Relaxed structures: R-3m NiBr2(0001) on P63/mmc WSe2(0001)

3 cells of NiBr2(0001) on 4 of WSe2(0001), with [01-10] along [11-20]; the film is strained by +4.6% and +4.6% in the plane and −5.0% along its normal. The learned potential PET-MAD placed the film on the substrate, for up to three pairs of terminations. DFT then relaxed up to 6 Å on each side of the interface, with the rest of the substrate held and the rest of the film rigid, and the same atoms of each slab alone.

The interface (18 Br, 9 Ni, 32 Se and 16 W atoms), relaxed in r2SCAN+rVV10:
75
Lattice="6.5986 0 0 -3.2993 5.7146 0 0 0 56" pbc="T T F"
Se 1.656 0.946 7.561
Se 4.955 0.946 7.561
Se 0.006 3.803 7.561
Se 3.306 3.803 7.561
W 0.004 1.898 9.224
W 3.303 1.898 9.224
W -1.646 4.755 9.224
W 1.653 4.755 9.224
Se 1.653 0.945 10.885
Se 4.953 0.945 10.885
Se 0.004 3.803 10.885
Se 3.303 3.803 10.885
Se 0 1.905 14.201
Se 3.299 1.905 14.201
Se -1.65 4.762 14.201
Se 1.65 4.762 14.201
W 1.65 0.952 15.867
W 4.949 0.952 15.867
W 0 3.81 15.867
W 3.299 3.81 15.867
Se 0 1.905 17.533
Se 3.299 1.905 17.533
Se -1.65 4.762 17.533
Se 1.65 4.762 17.533
Se 1.65 0.952 20.742
Se 4.949 0.952 20.742
Se 0 3.81 20.742
Se 3.299 3.81 20.742
W 0 1.905 22.409
W 3.299 1.905 22.409
W -1.65 4.762 22.409
W 1.65 4.762 22.409
Se 1.65 0.952 24.075
Se 4.949 0.952 24.075
Se 0 3.81 24.075
Se 3.299 3.81 24.075
Se 0.004 1.923 27.379
Se 3.306 1.921 27.379
Se -1.648 4.782 27.379
Se 1.651 4.778 27.379
W 1.653 0.973 29.045
W 4.957 0.967 29.046
W 0 3.827 29.047
W 3.301 3.827 29.044
Se 0.005 1.925 30.716
Se 3.311 1.921 30.704
Se -1.653 4.785 30.708
Se 1.65 4.774 30.713
Br 5.779 0.25 34.196
Br 2.47 2.158 34.206
Br -0.813 4.054 34.201
Ni 1.377 0.248 35.557
Ni 4.679 2.153 35.556
Ni 1.378 4.06 35.563
Br 3.577 0.251 36.912
Br 0.276 2.151 36.916
Br 3.58 4.059 36.911
Br 1.379 0.249 40.033
Br 4.678 2.154 40.033
Br 1.379 4.058 40.033
Ni 3.578 0.249 41.381
Ni 0.279 2.154 41.381
Ni 3.578 4.058 41.381
Br 5.778 0.249 42.728
Br 2.478 2.154 42.728
Br -0.821 4.058 42.728
Br 3.578 0.249 45.799
Br 0.279 2.154 45.799
Br 3.578 4.058 45.799
Ni 5.778 0.249 47.146
Ni 2.478 2.154 47.146
Ni -0.821 4.058 47.146
Br 1.379 0.249 48.493
Br 4.678 2.154 48.493
Br 1.379 4.058 48.493

The strained slab of R-3m NiBr2(0001) alone (18 Br and 9 Ni atoms), relaxed in r2SCAN+rVV10:
27
Lattice="6.5986 0 0 -3.2993 5.7146 0 0 0 28" pbc="T T F"
Br 5.777 0.25 6.866
Br 2.477 2.153 6.865
Br -0.821 4.059 6.866
Ni 1.378 0.249 8.224
Ni 4.676 2.154 8.223
Ni 1.378 4.059 8.223
Br 3.578 0.249 9.578
Br 0.277 2.154 9.577
Br 3.577 4.059 9.578
Br 1.379 0.249 12.653
Br 4.678 2.154 12.653
Br 1.378 4.059 12.653
Ni 3.578 0.249 14
Ni 0.279 2.154 14
Ni 3.578 4.059 14
Br 5.778 0.249 15.347
Br 2.478 2.154 15.347
Br -0.821 4.059 15.347
Br 3.578 0.249 18.418
Br 0.279 2.154 18.418
Br 3.578 4.059 18.418
Ni 5.778 0.249 19.765
Ni 2.478 2.154 19.765
Ni -0.821 4.059 19.765
Br 1.379 0.249 21.113
Br 4.678 2.154 21.113
Br 1.378 4.059 21.113
